Relaxed structures: Fm-3m Al(111) on P-6m2 MoC(11-20)

4 cells of Al(111) on 2 of MoC(11-20), with [1-10] along [0001]; the film is strained by +3.4% and +0.2% in the plane and −1.2% along its normal. The learned potential PET-MAD placed the film on the substrate, for up to three pairs of terminations. DFT then relaxed up to 6 Å on each side of the interface, with the rest of the substrate held and the rest of the film rigid, and the same atoms of each slab alone.

The interface (Al24C16Mo16), relaxed in r2SCAN+rVV10:
56
Lattice="-5.6394 0 0 -2.8197 -5.0381 0 0 0 38.4" pbc="T T F"
Mo -5.64 -2.587 7.54
Mo -2.82 -2.587 7.54
C -7.05 -4.029 7.645
C -4.23 -4.029 7.645
Mo -5.639 -5.017 8.882
Mo -2.82 -5.017 8.882
C -4.232 -1.647 8.885
C -1.412 -1.647 8.885
Mo -5.64 -2.516 10.347
Mo -2.82 -2.516 10.347
C -7.051 -4.202 10.352
C -4.232 -4.202 10.352
Mo -5.638 -5.036 11.787
Mo -2.819 -5.036 11.787
C -4.232 -1.676 11.795
C -1.412 -1.676 11.795
C -7.049 -4.196 13.239
C -4.23 -4.196 13.239
Mo -5.64 -2.516 13.248
Mo -2.82 -2.516 13.248
Mo -5.639 -5.034 14.683
Mo -2.819 -5.033 14.683
C -4.229 -1.676 14.703
C -1.41 -1.676 14.703
C -7.048 -4.19 16.147
C -4.229 -4.19 16.147
Mo -5.638 -2.517 16.157
Mo -2.819 -2.518 16.157
Mo -5.638 -0.005 17.539
Mo -2.818 -0.005 17.539
C -4.231 -1.639 17.619
C -1.411 -1.639 17.619
Al -5.638 -2.451 18.92
Al -2.818 -2.45 18.92
Al -7.044 -4.694 19.75
Al -4.224 -4.694 19.75
Al -7.047 -2.812 21.71
Al -4.228 -2.812 21.71
Al -5.632 -0.398 21.912
Al -2.812 -0.398 21.912
Al -5.632 -3.736 24.128
Al -2.813 -3.736 24.128
Al -4.222 -1.217 24.128
Al -1.403 -1.217 24.128
Al -7.042 -4.576 26.396
Al -4.222 -4.576 26.396
Al -5.632 -2.057 26.396
Al -2.813 -2.057 26.396
Al -7.039 -2.917 28.659
Al -4.22 -2.917 28.659
Al -5.629 -0.397 28.659
Al -2.81 -0.397 28.659
Al -5.63 -3.77 30.953
Al -2.81 -3.77 30.953
Al -4.22 -1.251 30.953
Al -1.4 -1.251 30.953

The strained slab of Fm-3m Al(111) alone (Al24), relaxed in r2SCAN+rVV10:
24
Lattice="-5.6394 0 0 -2.8197 -5.0381 0 0 0 25.6" pbc="T T F"
Al -7.04 -4.594 7.109
Al -4.22 -4.594 7.109
Al -5.629 -2.075 7.112
Al -2.811 -2.075 7.111
Al -7.039 -2.932 9.403
Al -4.22 -2.932 9.403
Al -5.629 -0.412 9.402
Al -2.81 -0.412 9.402
Al -5.632 -3.792 11.666
Al -2.813 -3.792 11.666
Al -4.223 -1.273 11.666
Al -1.403 -1.273 11.666
Al -7.042 -4.631 13.934
Al -4.223 -4.631 13.934
Al -5.632 -2.112 13.934
Al -2.813 -2.112 13.934
Al -7.039 -2.972 16.198
Al -4.22 -2.972 16.198
Al -5.629 -0.453 16.198
Al -2.81 -0.453 16.198
Al -5.63 -3.825 18.491
Al -2.81 -3.825 18.491
Al -4.22 -1.306 18.491
Al -1.4 -1.306 18.491
